Relaxed surfaces of RbTa8B2Te8 (Cm)

Miller indices refer to the conventional cell with roughly a = 23.7 Å, b = 4.7 Å, c = 10.6 Å, beta = 116.9°. A slab's termination, or an adsorbate's site, needn't be the most stable one. Unless it was free, the lattice is the bulk crystal's, which may come from another functional.

A (111) slab (10 B, 5 Rb, 40 Ta and 40 Te atoms), relaxed in r2SCAN with the first 23 atoms held:
95
Lattice="11.5724 0 0 3.9051 11.4681 0 0 0 37.7197" pbc="T T F"
Ta 9.15 0.591 16.745
Te 4.275 1.797 16.693
B 8.233 2.823 16.67
Ta 6.067 4.002 16.658
Ta 8.683 5.118 17.468
Te 3.655 5.409 17.716
Te 11.736 1.114 17.783
Ta 6.744 1.4 18.05
Rb 12.495 7.94 18.158
Ta 6.258 5.965 18.748
B 7.184 3.709 18.837
Te 11.166 4.693 18.843
Ta 9.378 2.514 18.868
Ta 4.82 3.273 19.153
Te 8.6 7.519 19.245
Te 12.526 11.334 19.585
Te 4.894 8.289 19.937
Te 4.872 0.668 20.243
Ta 8.646 4.894 20.341
Ta 7.217 2.225 20.741
Te 2.342 3.431 20.688
B 6.3 4.456 20.666
Ta 4.134 5.636 20.654
Te 11.636 1.943 7.075
Te 13.573 9.555 7.682
Ta 10.008 0.559 8.725
Te 3.446 0.488 9.428
Te 7.733 1.909 9.364
Ta 1.033 1.726 9.579
Rb 4.854 4.119 10.055
Ta 14.454 9.546 10.223
B 11.193 0.265 10.696
Te 5.13 8.058 10.687
Ta 10.163 2.513 10.863
Te 12.622 4.098 10.963
Ta 5.587 10.729 11.092
Ta 8.802 0.027 11.284
Te 8.822 4.916 11.78
Te 12.659 8.753 12.134
Ta 0.824 1.58 12.42
Te 6.228 0.126 12.595
Ta 7.985 2.342 12.681
Ta 14.96 10.494 12.821
B 10.06 1.25 12.951
Ta 10.606 3.488 13.502
Te 5.607 3.742 13.662
Te 6.137 10.918 13.755
Rb 3.152 6.333 14.088
Ta 12.548 11.211 14.095
B 9.15 2.028 14.793
Te 1.542 3.091 14.767
Ta 8.196 4.279 14.764
Ta 11.304 0.887 14.922
Ta 6.785 1.634 15.179
Te 10.527 5.884 15.205
Te 14.488 9.663 15.556
Te 6.834 6.652 15.909
Te 10.7 10.473 16.248
Ta 10.556 3.25 16.343
Ta 6.765 6.751 21.458
Te 13.299 7.073 21.697
Te 9.805 2.742 21.783
Ta 4.811 3.045 22.042
Rb 10.575 9.596 22.25
Ta 4.355 7.595 22.746
B 5.282 5.331 22.785
Te 9.246 6.334 22.816
Ta 7.448 4.151 22.857
Ta 2.91 4.932 23.15
Te 6.711 9.173 23.219
Te 6.662 1.505 23.6
Te 14.576 9.969 23.957
Te 2.921 2.321 24.25
Ta 6.729 6.524 24.324
Ta 13.799 7.291 24.58
Ta 5.283 3.885 24.744
Te 11.954 5.121 24.735
B 4.343 6.157 24.738
Ta 4.912 8.401 25.411
Te 7.888 4.369 25.783
Ta 2.893 4.696 25.983
Te 11.397 8.832 25.982
Rb 8.384 11.288 26.277
B 3.459 6.922 26.59
Ta 14.087 9.18 26.657
Ta 5.546 5.794 26.795
Te 7.343 7.964 26.9
Ta 12.65 6.596 27.059
Te 4.64 10.789 27.428
Te 4.687 3.224 27.66
B 2.671 7.615 28.188
Ta 4.808 8.135 28.228
Te 12.536 4.266 28.525
Ta 3.374 5.577 28.644
Te 5.648 6.241 30.034
